Relaxed structures from a DFT study of BCl3 adsorbed on β-Si3N4(0001) with 6.0 OH and 6.0 NH per nm²

They can include metastable forms and reference structures, such as a clean host or a free molecule. Learned potentials proposed many of the starting structures, and made any amorphous part.

A slab (BCl3H36N60O9Si45), relaxed in r2SCAN+rVV10 with the first 60 atoms held:
154
Lattice="13.1581 0 0 -6.5791 11.3953 0 0 0 29" pbc="T T F"
H 10.907 0.976 5
H 6.859 1.361 5
H 1.971 1.461 5
H 4.328 4.775 5
H 0.28 5.159 5
H 8.55 5.26 5
H -2.251 8.573 5
H 6.859 8.957 5
H 1.971 9.058 5
H 4.546 1.866 5.36
H -0.657 2.727 5.36
H 9.268 3.005 5.359
H -2.033 5.664 5.36
H 5.922 6.525 5.36
H 2.689 6.803 5.359
H 4.546 9.463 5.36
H -0.657 10.323 5.36
H -3.89 10.602 5.359
N 8.772 0 6.197
Si 10.487 0.212 6.197
Si 7.731 1.379 6.197
Si 1.52 2.207 6.197
N -0.203 2.392 6.197
N 4.609 2.426 6.197
N 8.752 2.779 6.197
N 2.193 3.798 6.197
Si 3.908 4.011 6.197
Si 1.152 5.177 6.197
Si 8.099 6.006 6.197
N -1.97 6.225 6.197
N 6.376 6.191 6.197
N 2.173 6.577 6.197
N -4.386 7.597 6.197
Si -2.672 7.809 6.197
Si 7.731 8.975 6.197
Si 1.52 9.804 6.197
N -0.203 9.989 6.197
N 4.609 10.023 6.197
N -4.406 10.375 6.197
N 4.386 0 7.649
N 10.985 1.02 7.649
N 1.97 1.372 7.649
N 6.782 1.406 7.649
Si 5.059 1.591 7.649
Si -1.152 2.42 7.649
Si 9.251 3.586 7.649
N -2.193 3.799 7.649
N 4.406 4.818 7.649
N 0.203 5.205 7.649
N 8.549 5.171 7.649
Si -1.52 5.389 7.649
Si 5.427 6.218 7.649
Si 2.672 7.384 7.649
N 4.386 7.597 7.649
N -2.173 8.617 7.649
N 1.97 8.969 7.649
N 6.782 9.003 7.649
Si 5.059 9.188 7.649
Si -1.152 10.017 7.649
Si -3.908 11.183 7.649
N 8.768 0.001 9.109
Si 10.481 0.21 9.095
Si 7.737 1.393 9.094
Si 1.514 2.211 9.1
N -0.217 2.386 9.101
N 4.616 2.412 9.098
N 8.769 2.787 9.099
N 2.194 3.802 9.105
Si 3.912 3.997 9.098
Si 1.159 5.186 9.099
Si 8.086 6.006 9.101
N -1.969 6.202 9.101
N 6.358 6.2 9.102
N 2.186 6.59 9.099
N -4.388 7.598 9.117
Si -2.663 7.791 9.1
Si 7.746 8.99 9.095
Si 1.503 9.807 9.094
N -0.22 9.988 9.102
N 4.603 10.007 9.109
N -4.396 10.391 9.1
N 1.982 1.394 10.541
N 6.794 1.426 10.54
N 4.418 4.792 10.548
N 0.22 5.221 10.546
N 8.524 5.168 10.548
N -2.16 8.585 10.547
N 1.971 8.98 10.544
Si 5.088 9.143 10.522
N 10.981 1.002 10.551
Si 5.073 1.589 10.564
Si -1.145 2.405 10.574
Si 9.251 3.602 10.564
Si -1.497 5.381 10.569
Si 5.423 6.188 10.573
Si 2.655 7.388 10.568
N 6.795 9.023 10.551
Si -1.175 9.997 10.564
Si -3.912 11.208 10.567
N 4.39 0.001 10.657
N -2.188 3.79 10.665
N 4.383 7.59 10.673
N -0.136 2.364 11.947
N -4.409 10.321 11.935
Si 10.419 0.309 12.019
Si 7.717 1.352 12.002
Si 1.554 2.207 12.022
N 4.585 2.449 11.976
N 8.758 2.71 11.954
Si 3.892 4.021 12.02
Si 1.146 5.14 12.02
Si 8.123 6.008 12.019
N -2 6.243 11.967
N 6.42 6.204 11.972
N 2.165 6.53 11.97
Si -2.678 7.819 12.023
Si 7.766 8.947 12.004
Si 1.514 9.8 12.002
N -0.176 9.994 11.968
N 4.591 10.054 12.036
N 2.202 3.798 12.103
N -4.374 7.582 12.116
N 2.178 11.377 12.086
H 4.132 1.829 12.649
H 2.924 6.452 12.649
H 4.008 9.438 12.631
H 5.471 10.063 12.591
H 9.454 2.733 12.696
H -2.423 5.625 12.658
H 6.08 6.863 12.671
H -3.81 10.458 12.743
H -0.496 10.672 12.658
H -0.573 2.762 12.771
O 6.685 8.97 13.203
O 10.877 1.122 13.333
O 6.769 1.292 13.324
O 2.134 1.429 13.327
H 6.041 1.931 13.287
O 4.301 4.888 13.337
O 0.197 5.103 13.341
O 8.654 5.202 13.334
H -0.506 5.765 13.325
H 1.93 8.071 13.319
O -2.238 8.657 13.344
H -1.31 8.923 13.342
O 2.109 9.023 13.303
H 8.349 4.29 13.396
H 5.223 5.167 13.384
H 1.569 0.777 13.777
H 11.562 0.745 13.923
B 6.59 9.133 14.614
Cl 6.561 11.092 14.936
Cl 4.945 8.464 15.141
Cl 7.993 8.448 15.536

A slab (BCl3H36N60O9Si45), relaxed in r2SCAN+rVV10 with the first 60 atoms held:
154
Lattice="13.1581 0 0 -6.5791 11.3953 0 0 0 29" pbc="T T F"
H 10.907 0.976 5
H 6.859 1.361 5
H 1.971 1.461 5
H 4.328 4.775 5
H 0.28 5.159 5
H 8.55 5.26 5
H -2.251 8.573 5
H 6.859 8.957 5
H 1.971 9.058 5
H 4.546 1.866 5.36
H -0.657 2.727 5.36
H 9.268 3.005 5.359
H -2.033 5.664 5.36
H 5.922 6.525 5.36
H 2.689 6.803 5.359
H 4.546 9.463 5.36
H -0.657 10.323 5.36
H -3.89 10.602 5.359
N 8.772 0 6.197
Si 10.487 0.212 6.197
Si 7.731 1.379 6.197
Si 1.52 2.207 6.197
N -0.203 2.392 6.197
N 4.609 2.426 6.197
N 8.752 2.779 6.197
N 2.193 3.798 6.197
Si 3.908 4.011 6.197
Si 1.152 5.177 6.197
Si 8.099 6.006 6.197
N -1.97 6.225 6.197
N 6.376 6.191 6.197
N 2.173 6.577 6.197
N -4.386 7.597 6.197
Si -2.672 7.809 6.197
Si 7.731 8.975 6.197
Si 1.52 9.804 6.197
N -0.203 9.989 6.197
N 4.609 10.023 6.197
N -4.406 10.375 6.197
N 4.386 0 7.649
N 10.985 1.02 7.649
N 1.97 1.372 7.649
N 6.782 1.406 7.649
Si 5.059 1.591 7.649
Si -1.152 2.42 7.649
Si 9.251 3.586 7.649
N -2.193 3.799 7.649
N 4.406 4.818 7.649
N 0.203 5.205 7.649
N 8.549 5.171 7.649
Si -1.52 5.389 7.649
Si 5.427 6.218 7.649
Si 2.672 7.384 7.649
N 4.386 7.597 7.649
N -2.173 8.617 7.649
N 1.97 8.969 7.649
N 6.782 9.003 7.649
Si 5.059 9.188 7.649
Si -1.152 10.017 7.649
Si -3.908 11.183 7.649
N 8.768 -0.001 9.105
Si 10.486 0.206 9.1
Si 7.74 1.39 9.098
Si 1.499 2.214 9.095
N -0.222 2.393 9.1
N 4.61 2.406 9.103
N 8.761 2.792 9.098
N 2.193 3.797 9.117
Si 3.913 3.999 9.101
Si 1.163 5.193 9.101
Si 8.083 6.004 9.095
N -1.961 6.211 9.102
N 6.359 6.2 9.1
N 2.193 6.59 9.101
N -4.385 7.593 9.109
Si -2.665 7.794 9.094
Si 7.736 8.972 9.095
Si 1.508 9.806 9.099
N -0.221 9.993 9.099
N 4.621 10.014 9.101
N -4.389 10.379 9.109
N 10.96 1.02 10.541
N 6.799 1.431 10.548
N 4.42 4.798 10.548
N 0.224 5.232 10.547
N 8.526 5.171 10.54
N -2.183 8.613 10.544
N 1.947 8.976 10.546
Si -3.884 11.23 10.522
N 1.946 1.373 10.551
Si 5.087 1.602 10.573
Si -1.172 2.404 10.567
Si 9.245 3.599 10.564
Si -1.492 5.38 10.564
Si 5.413 6.211 10.564
Si 2.668 7.409 10.569
N 6.8 9.009 10.551
Si 5.069 9.202 10.574
Si -1.147 10.001 10.568
N 4.394 0.001 10.673
N -2.197 3.802 10.657
N 4.39 7.606 10.665
N -0.156 2.417 11.935
N 4.601 10.096 11.947
Si 10.47 0.242 12.022
Si 7.729 1.361 12.019
Si 1.526 2.253 12.004
N 4.575 2.457 11.971
N 8.744 2.747 11.977
Si 3.894 4.03 12.019
Si 1.147 5.167 12.024
Si 8.129 6.008 12.002
N -1.988 6.247 11.968
N 6.431 6.23 11.955
N 2.173 6.541 11.966
Si -2.666 7.808 12.002
Si 7.68 8.87 12.019
Si 1.555 9.818 12.02
N -0.159 10.006 11.97
N -4.422 10.344 12.036
N 8.768 0.008 12.103
N 2.199 3.816 12.116
N -4.363 7.593 12.085
H 9.507 2.664 12.649
H -3.596 10.143 12.627
H -0.47 10.702 12.649
H -4.865 11.104 12.594
H 4.176 1.833 12.672
H -0.573 2.866 12.744
H -2.417 5.63 12.658
H 2.919 6.484 12.658
H 6.065 6.823 12.695
H 4.474 9.519 12.771
O 2.045 1.302 13.202
O 10.854 1.134 13.327
O 6.775 1.28 13.337
H 8.465 4.267 13.288
O 4.326 4.893 13.334
O 0.2 5.13 13.344
O 8.656 5.217 13.324
H -0.494 5.801 13.339
H 1.839 8.074 13.325
O -2.292 8.714 13.302
O 6.747 8.859 13.333
H -1.378 9.034 13.319
O 2.061 9.015 13.34
H 6.073 1.94 13.386
H 5.268 5.088 13.392
H 11.7 0.97 13.778
H 6.733 9.639 13.924
B 1.948 1.149 14.616
Cl 0.274 0.13 14.938
Cl 3.359 0.079 15.155
Cl 1.817 2.712 15.524

A slab (BCl3H36N60O9Si45), relaxed in r2SCAN+rVV10 with the first 60 atoms held:
154
Lattice="13.1581 0 0 -6.5791 11.3953 0 0 0 29" pbc="T T F"
H 10.907 0.976 5
H 6.859 1.361 5
H 1.971 1.461 5
H 4.328 4.775 5
H 0.28 5.159 5
H 8.55 5.26 5
H -2.251 8.573 5
H 6.859 8.957 5
H 1.971 9.058 5
H 4.546 1.866 5.36
H -0.657 2.727 5.36
H 9.268 3.005 5.359
H -2.033 5.664 5.36
H 5.922 6.525 5.36
H 2.689 6.803 5.359
H 4.546 9.463 5.36
H -0.657 10.323 5.36
H -3.89 10.602 5.359
N 8.772 0 6.197
Si 10.487 0.212 6.197
Si 7.731 1.379 6.197
Si 1.52 2.207 6.197
N -0.203 2.392 6.197
N 4.609 2.426 6.197
N 8.752 2.779 6.197
N 2.193 3.798 6.197
Si 3.908 4.011 6.197
Si 1.152 5.177 6.197
Si 8.099 6.006 6.197
N -1.97 6.225 6.197
N 6.376 6.191 6.197
N 2.173 6.577 6.197
N -4.386 7.597 6.197
Si -2.672 7.809 6.197
Si 7.731 8.975 6.197
Si 1.52 9.804 6.197
N -0.203 9.989 6.197
N 4.609 10.023 6.197
N -4.406 10.375 6.197
N 4.386 0 7.649
N 10.985 1.02 7.649
N 1.97 1.372 7.649
N 6.782 1.406 7.649
Si 5.059 1.591 7.649
Si -1.152 2.42 7.649
Si 9.251 3.586 7.649
N -2.193 3.799 7.649
N 4.406 4.818 7.649
N 0.203 5.205 7.649
N 8.549 5.171 7.649
Si -1.52 5.389 7.649
Si 5.427 6.218 7.649
Si 2.672 7.384 7.649
N 4.386 7.597 7.649
N -2.173 8.617 7.649
N 1.97 8.969 7.649
N 6.782 9.003 7.649
Si 5.059 9.188 7.649
Si -1.152 10.017 7.649
Si -3.908 11.183 7.649
N 8.768 0.001 9.109
Si 10.481 0.21 9.095
Si 7.737 1.393 9.094
Si 1.514 2.211 9.1
N -0.217 2.386 9.101
N 4.616 2.412 9.098
N 8.769 2.787 9.099
N 2.194 3.802 9.105
Si 3.912 3.997 9.098
Si 1.159 5.186 9.099
Si 8.085 6.007 9.101
N -1.969 6.202 9.101
N 6.358 6.2 9.102
N 2.186 6.59 9.099
N -4.388 7.598 9.117
Si -2.663 7.792 9.1
Si 7.746 8.99 9.095
Si 1.503 9.807 9.094
N -0.22 9.989 9.102
N 4.603 10.007 9.109
N -4.396 10.391 9.1
N 1.982 1.394 10.541
N 6.794 1.426 10.54
N 4.418 4.792 10.548
N 0.22 5.221 10.546
N 8.524 5.168 10.548
N -2.16 8.585 10.547
N 1.971 8.979 10.544
Si 5.089 9.144 10.522
N 10.981 1.002 10.551
Si 5.073 1.589 10.564
Si -1.145 2.405 10.574
Si 9.251 3.602 10.564
Si -1.497 5.381 10.569
Si 5.423 6.188 10.573
Si 2.655 7.388 10.568
N 6.795 9.023 10.551
Si -1.174 9.997 10.564
Si -3.911 11.208 10.567
N 4.391 0.001 10.657
N -2.188 3.79 10.665
N 4.383 7.59 10.673
N -0.136 2.364 11.947
N -4.408 10.322 11.934
Si 10.42 0.309 12.019
Si 7.717 1.352 12.002
Si 1.554 2.207 12.022
N 4.585 2.449 11.977
N 8.758 2.711 11.955
Si 3.892 4.021 12.02
Si 1.146 5.14 12.02
Si 8.122 6.008 12.019
N -2.001 6.243 11.966
N 6.42 6.205 11.971
N 2.165 6.53 11.97
Si -2.678 7.819 12.023
Si 7.767 8.947 12.004
Si 1.515 9.8 12.002
N -0.176 9.994 11.968
N 4.591 10.054 12.036
N 2.202 3.798 12.103
N -4.374 7.583 12.116
N 2.178 11.377 12.085
H 4.131 1.829 12.649
H 2.924 6.452 12.649
H 4.006 9.438 12.629
H 5.471 10.06 12.593
H 9.456 2.731 12.695
H -2.424 5.626 12.658
H 6.079 6.862 12.672
H -3.811 10.459 12.743
H -0.495 10.673 12.658
H -0.572 2.764 12.771
O 6.684 8.973 13.203
O 10.877 1.122 13.333
O 6.768 1.291 13.323
O 2.134 1.429 13.326
H 6.04 1.93 13.286
O 4.3 4.888 13.337
O 0.197 5.103 13.34
O 8.654 5.202 13.334
H -0.507 5.765 13.324
H 1.932 8.072 13.32
O -2.237 8.657 13.344
H -1.309 8.923 13.34
O 2.111 9.024 13.302
H 8.351 4.289 13.391
H 5.222 5.165 13.388
H 1.568 0.78 13.779
H 11.562 0.746 13.923
B 6.599 9.135 14.615
Cl 6.561 11.096 14.936
Cl 4.963 8.457 15.154
Cl 8.015 8.463 15.526

A slab (BCl3H36N60O9Si45), relaxed in r2SCAN+rVV10 with the first 60 atoms held:
154
Lattice="13.1581 0 0 -6.5791 11.3953 0 0 0 29" pbc="T T F"
H 10.907 0.976 5
H 6.859 1.361 5
H 1.971 1.461 5
H 4.328 4.775 5
H 0.28 5.159 5
H 8.55 5.26 5
H -2.251 8.573 5
H 6.859 8.957 5
H 1.971 9.058 5
H 4.546 1.866 5.36
H -0.657 2.727 5.36
H 9.268 3.005 5.359
H -2.033 5.664 5.36
H 5.922 6.525 5.36
H 2.689 6.803 5.359
H 4.546 9.463 5.36
H -0.657 10.323 5.36
H -3.89 10.602 5.359
N 8.772 0 6.197
Si 10.487 0.212 6.197
Si 7.731 1.379 6.197
Si 1.52 2.207 6.197
N -0.203 2.392 6.197
N 4.609 2.426 6.197
N 8.752 2.779 6.197
N 2.193 3.798 6.197
Si 3.908 4.011 6.197
Si 1.152 5.177 6.197
Si 8.099 6.006 6.197
N -1.97 6.225 6.197
N 6.376 6.191 6.197
N 2.173 6.577 6.197
N -4.386 7.597 6.197
Si -2.672 7.809 6.197
Si 7.731 8.975 6.197
Si 1.52 9.804 6.197
N -0.203 9.989 6.197
N 4.609 10.023 6.197
N -4.406 10.375 6.197
N 4.386 0 7.649
N 10.985 1.02 7.649
N 1.97 1.372 7.649
N 6.782 1.406 7.649
Si 5.059 1.591 7.649
Si -1.152 2.42 7.649
Si 9.251 3.586 7.649
N -2.193 3.799 7.649
N 4.406 4.818 7.649
N 0.203 5.205 7.649
N 8.549 5.171 7.649
Si -1.52 5.389 7.649
Si 5.427 6.218 7.649
Si 2.672 7.384 7.649
N 4.386 7.597 7.649
N -2.173 8.617 7.649
N 1.97 8.969 7.649
N 6.782 9.003 7.649
Si 5.059 9.188 7.649
Si -1.152 10.017 7.649
Si -3.908 11.183 7.649
N 8.768 0 9.106
Si 10.486 0.207 9.101
Si 7.74 1.39 9.099
Si 1.499 2.212 9.097
N -0.222 2.394 9.098
N 4.612 2.407 9.103
N 8.759 2.795 9.099
N 2.193 3.796 9.121
Si 3.914 3.999 9.102
Si 1.163 5.192 9.101
Si 8.082 6.004 9.095
N -1.959 6.212 9.103
N 6.359 6.199 9.1
N 2.191 6.589 9.1
N -4.384 7.593 9.113
Si -2.663 7.794 9.094
Si 7.736 8.971 9.096
Si 1.511 9.806 9.099
N -0.218 9.992 9.096
N 4.621 10.015 9.101
N -4.388 10.376 9.104
N 10.957 1.026 10.54
N 0.225 5.227 10.55
N 8.525 5.176 10.544
N -2.178 8.613 10.544
N 1.95 8.974 10.546
Si -3.875 11.228 10.511
N 1.946 1.366 10.551
N 6.802 1.431 10.551
Si 5.091 1.605 10.575
Si -1.175 2.41 10.561
Si 9.242 3.602 10.566
N 4.414 4.797 10.551
Si -1.49 5.381 10.565
Si 5.411 6.208 10.565
Si 2.667 7.405 10.57
N 6.799 9.007 10.554
Si 5.065 9.202 10.573
Si -1.141 10.002 10.565
N 4.402 0.002 10.666
N 10.958 3.807 10.655
N 4.39 7.604 10.664
N -0.161 2.426 11.924
N 4.599 10.101 11.938
Si 10.476 0.246 12.025
Si 7.731 1.363 12.023
Si 1.518 2.229 12.011
N 4.577 2.461 11.969
N 8.74 2.754 11.982
Si 3.89 4.027 12.027
Si 1.148 5.155 12.028
Si 8.13 6.014 12.005
N -1.987 6.249 11.97
N 6.433 6.237 11.954
N 2.175 6.528 11.963
Si -2.66 7.81 12.003
Si 7.692 8.886 12.012
Si 1.566 9.819 12.021
N -0.15 10.009 11.967
N -4.39 10.336 12.01
N 8.774 0.013 12.108
N 2.195 3.795 12.143
N -4.36 7.601 12.103
H 9.509 2.66 12.647
H -3.556 10.105 12.576
H -0.456 10.714 12.639
H -4.797 11.102 12.602
H 4.226 1.858 12.712
H -0.551 2.906 12.73
H -2.413 5.632 12.66
H 2.92 6.479 12.657
H 6.063 6.831 12.692
H 4.586 9.561 12.795
O 1.973 1.229 13.207
O 10.839 1.123 13.345
O 6.778 1.269 13.343
H 8.47 4.268 13.281
O 4.327 4.912 13.325
O 0.2 5.128 13.347
O 8.653 5.22 13.327
H -0.488 5.806 13.346
H 1.834 8.071 13.325
O -2.27 8.727 13.294
H -1.351 9.036 13.284
O 2.057 9.011 13.343
O 6.732 8.955 13.314
H 5.271 5.1 13.377
H 6.107 1.952 13.45
H 11.728 1.175 13.726
H 7.098 9.408 14.097
B 1.891 1.229 14.642
Cl 0.274 1.977 15.211
Cl -4.638 10.804 15.214
Cl 3.344 2.117 15.35

A slab (BCl3H36N60O9Si45), relaxed in r2SCAN+rVV10 with the first 60 atoms held:
154
Lattice="13.1581 0 0 -6.5791 11.3953 0 0 0 29" pbc="T T F"
H 10.907 0.976 5
H 6.859 1.361 5
H 1.971 1.461 5
H 4.328 4.775 5
H 0.28 5.159 5
H 8.55 5.26 5
H -2.251 8.573 5
H 6.859 8.957 5
H 1.971 9.058 5
H 4.546 1.866 5.36
H -0.657 2.727 5.36
H 9.268 3.005 5.359
H -2.033 5.664 5.36
H 5.922 6.525 5.36
H 2.689 6.803 5.359
H 4.546 9.463 5.36
H -0.657 10.323 5.36
H -3.89 10.602 5.359
N 8.772 0 6.197
Si 10.487 0.212 6.197
Si 7.731 1.379 6.197
Si 1.52 2.207 6.197
N -0.203 2.392 6.197
N 4.609 2.426 6.197
N 8.752 2.779 6.197
N 2.193 3.798 6.197
Si 3.908 4.011 6.197
Si 1.152 5.177 6.197
Si 8.099 6.006 6.197
N -1.97 6.225 6.197
N 6.376 6.191 6.197
N 2.173 6.577 6.197
N -4.386 7.597 6.197
Si -2.672 7.809 6.197
Si 7.731 8.975 6.197
Si 1.52 9.804 6.197
N -0.203 9.989 6.197
N 4.609 10.023 6.197
N -4.406 10.375 6.197
N 4.386 0 7.649
N 10.985 1.02 7.649
N 1.97 1.372 7.649
N 6.782 1.406 7.649
Si 5.059 1.591 7.649
Si -1.152 2.42 7.649
Si 9.251 3.586 7.649
N -2.193 3.799 7.649
N 4.406 4.818 7.649
N 0.203 5.205 7.649
N 8.549 5.171 7.649
Si -1.52 5.389 7.649
Si 5.427 6.218 7.649
Si 2.672 7.384 7.649
N 4.386 7.597 7.649
N -2.173 8.617 7.649
N 1.97 8.969 7.649
N 6.782 9.003 7.649
Si 5.059 9.188 7.649
Si -1.152 10.017 7.649
Si -3.908 11.183 7.649
N 8.772 0 9.121
Si 10.492 0.198 9.099
Si 7.74 1.391 9.098
Si 1.505 2.209 9.098
N -0.221 2.398 9.099
N 4.614 2.407 9.101
N 8.766 2.791 9.099
N 2.193 3.798 9.12
Si 3.914 3.996 9.099
Si 1.161 5.189 9.098
Si 8.083 6.008 9.098
N -1.965 6.208 9.1
N 6.358 6.195 9.1
N 2.188 6.589 9.099
N -4.386 7.597 9.118
Si -2.666 7.796 9.099
Si 7.74 8.988 9.098
Si 1.504 9.806 9.098
N -0.221 9.993 9.101
N 4.614 10.005 9.1
N -4.392 10.388 9.101
N 10.994 0.996 10.549
N 1.942 1.375 10.55
N 0.221 5.228 10.549
N 8.521 5.174 10.548
N 1.945 8.973 10.546
N 6.8 9.026 10.55
N 6.8 1.429 10.551
Si 5.079 1.585 10.565
Si -1.167 2.408 10.561
Si 9.245 3.607 10.561
N 4.417 4.79 10.551
Si -1.499 5.389 10.564
Si 5.415 6.202 10.565
Si 2.667 7.403 10.562
N -2.165 8.592 10.552
Si 5.08 9.185 10.564
Si -1.163 9.999 10.567
Si -3.913 11.2 10.566
N -2.193 3.802 10.659
N 4.388 7.596 10.663
N -2.192 11.393 10.664
Si 10.473 0.223 12.018
Si 7.738 1.36 12.014
Si 1.529 2.218 12.014
N -0.172 2.426 11.965
N 4.569 2.441 11.974
N 8.765 2.732 11.965
Si 3.89 4.017 12.019
Si 1.153 5.156 12.016
Si 8.116 6.015 12.015
N -2.007 6.245 11.972
N 6.412 6.214 11.971
N 2.183 6.529 11.968
Si -2.688 7.82 12.02
Si 7.732 8.955 12.017
Si 1.54 9.812 12.016
N -0.161 10.009 11.966
N 4.571 10.043 11.97
N -4.4 10.331 11.973
N 2.193 3.796 12.143
N -4.386 7.595 12.136
N 8.774 -0.001 12.151
H 4.113 1.82 12.644
H 9.532 2.646 12.631
H -0.478 3.135 12.631
H -2.471 5.625 12.636
H 2.956 6.43 12.627
H 6.106 6.925 12.636
H 4.106 9.423 12.634
H -3.635 10.247 12.643
H -0.491 10.679 12.659
H 1.85 0.431 13.233
H 6.019 1.982 13.214
H 1.897 8.018 13.214
O 10.926 1.092 13.323
O 2.028 1.381 13.321
O 6.757 1.356 13.321
H 11.844 1.399 13.26
H 8.448 4.24 13.258
O 4.342 4.888 13.323
O 0.175 5.118 13.321
H 5.261 5.193 13.262
O 8.645 5.188 13.319
H -0.551 5.759 13.253
O -2.267 8.679 13.341
O 6.754 8.911 13.322
O 2.084 8.968 13.303
H 6.03 9.554 13.261
H -1.342 8.958 13.37
Cl 4.304 0.523 15.25
Cl 0.22 10.247 15.575
B 5.945 0.347 15.832
Cl 6.68 1.632 16.737
